Relaxed structures: R-3m CdCl2(0001) on P63/mmc MoTe2(0001)

7 cells of CdCl2(0001) on 9 of MoTe2(0001), with [5-4-10] along [11-20]; the film is strained by +4.7% and +4.7% in the plane and −4.8% along its normal. The learned potential PET-MAD placed the film on the substrate, for up to three pairs of terminations. DFT then relaxed up to 6 Å on each side of the interface, with the rest of the substrate held and the rest of the film rigid, and the same atoms of each slab alone.

The interface (28 Cd, 56 Cl, 36 Mo and 72 Te atoms), relaxed in r2SCAN+rVV10:
192
Lattice="10.6375 0 0 -5.3187 9.2123 0 0 0 61.44" pbc="T T F"
Te 1.768 1.024 6.906
Te 5.314 1.024 6.906
Te 8.86 1.024 6.906
Te -0.005 4.094 6.906
Te 3.541 4.094 6.906
Te 7.087 4.094 6.906
Te -1.778 7.165 6.906
Te 1.768 7.165 6.906
Te 5.314 7.165 6.906
Mo -0.007 2.048 8.696
Mo 3.539 2.048 8.696
Mo 7.085 2.048 8.696
Mo -1.78 5.119 8.696
Mo 1.766 5.119 8.696
Mo 5.312 5.119 8.696
Mo -3.553 8.19 8.696
Mo -0.007 8.19 8.696
Mo 3.539 8.19 8.696
Te 1.767 1.024 10.489
Te 5.313 1.024 10.489
Te 8.859 1.024 10.489
Te -0.006 4.094 10.489
Te 3.54 4.094 10.489
Te 7.086 4.094 10.489
Te -1.779 7.165 10.489
Te 1.767 7.165 10.489
Te 5.313 7.165 10.489
Te 0 2.047 13.967
Te 3.546 2.047 13.967
Te 7.092 2.047 13.967
Te -1.773 5.118 13.967
Te 1.773 5.118 13.967
Te 5.319 5.118 13.967
Te -3.546 8.189 13.967
Te 0 8.189 13.967
Te 3.546 8.189 13.967
Mo 1.773 1.024 15.763
Mo 5.319 1.024 15.763
Mo 8.865 1.024 15.763
Mo 0 4.094 15.763
Mo 3.546 4.094 15.763
Mo 7.092 4.094 15.763
Mo -1.773 7.165 15.763
Mo 1.773 7.165 15.763
Mo 5.319 7.165 15.763
Te 0 2.047 17.558
Te 3.546 2.047 17.558
Te 7.092 2.047 17.558
Te -1.773 5.118 17.558
Te 1.773 5.118 17.558
Te 5.319 5.118 17.558
Te -3.546 8.189 17.558
Te 0 8.189 17.558
Te 3.546 8.189 17.558
Te 1.773 1.024 21.087
Te 5.319 1.024 21.087
Te 8.865 1.024 21.087
Te 0 4.094 21.087
Te 3.546 4.094 21.087
Te 7.092 4.094 21.087
Te -1.773 7.165 21.087
Te 1.773 7.165 21.087
Te 5.319 7.165 21.087
Mo 0 2.047 22.882
Mo 3.546 2.047 22.882
Mo 7.092 2.047 22.882
Mo -1.773 5.118 22.882
Mo 1.773 5.118 22.882
Mo 5.319 5.118 22.882
Mo -3.546 8.189 22.882
Mo 0 8.189 22.882
Mo 3.546 8.189 22.882
Te 1.773 1.024 24.678
Te 5.319 1.024 24.678
Te 8.865 1.024 24.678
Te 0 4.094 24.678
Te 3.546 4.094 24.678
Te 7.092 4.094 24.678
Te -1.773 7.165 24.678
Te 1.773 7.165 24.678
Te 5.319 7.165 24.678
Te 0 2.042 28.149
Te -1.769 5.128 28.146
Te 1.787 5.113 28.146
Te 3.553 2.043 28.155
Te 7.096 2.051 28.154
Te 5.328 5.122 28.154
Te -3.54 8.194 28.154
Te 0.016 8.194 28.151
Te 3.559 8.187 28.154
Mo 1.775 1.026 29.948
Mo 8.864 1.021 29.948
Mo 0.004 4.094 29.931
Mo 3.559 4.088 29.945
Mo 7.1 4.1 29.945
Mo -1.76 7.178 29.941
Mo 1.788 7.16 29.941
Mo 5.328 1.026 29.951
Mo 5.331 7.167 29.953
Te 3.548 2.042 31.743
Te -0.008 2.054 31.729
Te 7.097 2.058 31.743
Te -1.758 5.133 31.719
Te 1.779 5.104 31.72
Te 5.329 5.118 31.743
Te -3.533 8.195 31.744
Te 0.023 8.186 31.733
Te 3.555 8.183 31.744
Cl 7.909 0.536 35.261
Cl 1.088 1.857 35.284
Cl 4.866 3.175 35.252
Cl -1.973 4.462 35.307
Cl 1.814 5.826 35.307
Cl 5.614 7.115 35.258
Cl -1.236 8.424 35.273
Cd 5.621 0.978 36.596
Cd -1.213 2.284 36.629
Cd 2.593 3.609 36.625
Cd 6.375 4.918 36.609
Cd -0.462 6.243 36.649
Cd 3.344 7.564 36.611
Cd -3.496 8.869 36.606
Cl 10.183 0.095 37.945
Cl 3.355 1.415 37.944
Cl 7.131 2.719 37.947
Cl 4.108 5.363 37.946
Cl -2.747 6.677 37.949
Cl 1.059 8.014 37.949
Cl 0.311 4.041 37.957
Cl 5.623 0.974 40.787
Cl -1.215 2.29 40.787
Cl 2.584 3.606 40.787
Cl 6.383 4.922 40.787
Cl -0.455 6.238 40.787
Cl 3.344 7.554 40.787
Cl -3.495 8.87 40.787
Cd 10.182 0.097 42.134
Cd 3.344 1.413 42.134
Cd 7.143 2.729 42.134
Cd 0.304 4.045 42.134
Cd 4.104 5.361 42.134
Cd -2.735 6.677 42.134
Cd 1.064 7.993 42.134
Cl 7.902 0.536 43.481
Cl 1.064 1.853 43.481
Cl 4.863 3.169 43.481
Cl -1.976 4.485 43.481
Cl 1.823 5.801 43.481
Cl 5.623 7.117 43.481
Cl -1.216 8.433 43.481
Cl 10.182 0.097 46.3
Cl 3.344 1.413 46.3
Cl 7.143 2.729 46.3
Cl 0.304 4.045 46.3
Cl 4.103 5.361 46.3
Cl -2.735 6.677 46.3
Cl 1.064 7.993 46.3
Cd 7.903 0.536 47.647
Cd 1.064 1.852 47.647
Cd 4.863 3.168 47.647
Cd -1.975 4.484 47.647
Cd 1.824 5.8 47.647
Cd 5.623 7.116 47.647
Cd -1.215 8.432 47.647
Cl 5.623 0.975 48.993
Cl -1.216 2.291 48.993
Cl 2.583 3.607 48.993
Cl 6.382 4.923 48.993
Cl -0.456 6.239 48.993
Cl 3.343 7.555 48.993
Cl -3.495 8.871 48.993
Cl 7.902 0.537 51.88
Cl 1.064 1.853 51.88
Cl 4.863 3.169 51.88
Cl -1.976 4.485 51.88
Cl 1.823 5.801 51.88
Cl 5.622 7.117 51.88
Cl -1.216 8.434 51.88
Cd 5.623 0.977 53.222
Cd -1.215 2.293 53.222
Cd 2.584 3.609 53.222
Cd 6.383 4.925 53.222
Cd -0.455 6.241 53.222
Cd 3.344 7.557 53.222
Cd -3.494 8.873 53.222
Cl 10.18 0.099 54.574
Cl 3.342 1.415 54.574
Cl 7.141 2.731 54.574
Cl 0.302 4.047 54.574
Cl 4.102 5.363 54.574
Cl -2.737 6.679 54.574
Cl 1.062 7.995 54.574

The strained slab of R-3m CdCl2(0001) alone (28 Cd and 56 Cl atoms), relaxed in r2SCAN+rVV10:
84
Lattice="10.6375 0 0 -5.3187 9.2123 0 0 0 33.6" pbc="T T F"
Cl 7.903 0.535 7.117
Cl 1.065 1.851 7.117
Cl 4.864 3.167 7.117
Cl -1.975 4.483 7.117
Cl 1.824 5.799 7.117
Cl 5.623 7.115 7.117
Cl -1.215 8.431 7.117
Cd 5.625 0.974 8.468
Cd -1.213 2.29 8.468
Cd 2.586 3.607 8.468
Cd 6.385 4.923 8.468
Cd -0.453 6.239 8.468
Cd 3.346 7.555 8.468
Cd -3.492 8.871 8.468
Cl 10.185 0.097 9.811
Cl 3.347 1.413 9.811
Cl 7.146 2.729 9.811
Cl 0.308 4.045 9.811
Cl 4.107 5.361 9.811
Cl -2.731 6.677 9.811
Cl 1.068 7.993 9.811
Cl 5.627 0.974 12.695
Cl -1.211 2.29 12.695
Cl 2.588 3.606 12.695
Cl 6.387 4.922 12.695
Cl -0.451 6.238 12.695
Cl 3.348 7.554 12.695
Cl -3.491 8.87 12.695
Cd 10.186 0.097 14.042
Cd 3.348 1.413 14.042
Cd 7.147 2.729 14.042
Cd 0.308 4.045 14.042
Cd 4.107 5.361 14.042
Cd -2.731 6.677 14.042
Cd 1.068 7.993 14.042
Cl 7.906 0.536 15.389
Cl 1.068 1.852 15.389
Cl 4.867 3.168 15.389
Cl -1.972 4.484 15.389
Cl 1.827 5.8 15.389
Cl 5.627 7.116 15.389
Cl -1.212 8.432 15.389
Cl 10.186 0.096 18.208
Cl 3.348 1.412 18.208
Cl 7.147 2.728 18.208
Cl 0.308 4.044 18.208
Cl 4.107 5.36 18.208
Cl -2.731 6.676 18.208
Cl 1.068 7.992 18.208
Cd 7.906 0.535 19.555
Cd 1.068 1.851 19.555
Cd 4.867 3.167 19.555
Cd -1.971 4.484 19.555
Cd 1.828 5.8 19.555
Cd 5.627 7.116 19.555
Cd -1.211 8.432 19.555
Cl 5.627 0.975 20.902
Cl -1.212 2.291 20.902
Cl 2.587 3.607 20.902
Cl 6.386 4.923 20.902
Cl -0.452 6.239 20.902
Cl 3.347 7.555 20.902
Cl -3.491 8.871 20.902
Cl 7.906 0.537 23.788
Cl 1.067 1.853 23.788
Cl 4.867 3.169 23.788
Cl -1.972 4.485 23.788
Cl 1.827 5.801 23.788
Cl 5.626 7.117 23.788
Cl -1.212 8.433 23.788
Cd 5.627 0.976 25.131
Cd -1.211 2.292 25.131
Cd 2.588 3.608 25.131
Cd 6.387 4.925 25.131
Cd -0.451 6.241 25.131
Cd 3.348 7.557 25.131
Cd -3.491 8.873 25.131
Cl 10.184 0.099 26.483
Cl 3.346 1.415 26.483
Cl 7.145 2.731 26.483
Cl 0.306 4.047 26.483
Cl 4.105 5.363 26.483
Cl -2.733 6.679 26.483
Cl 1.066 7.995 26.483
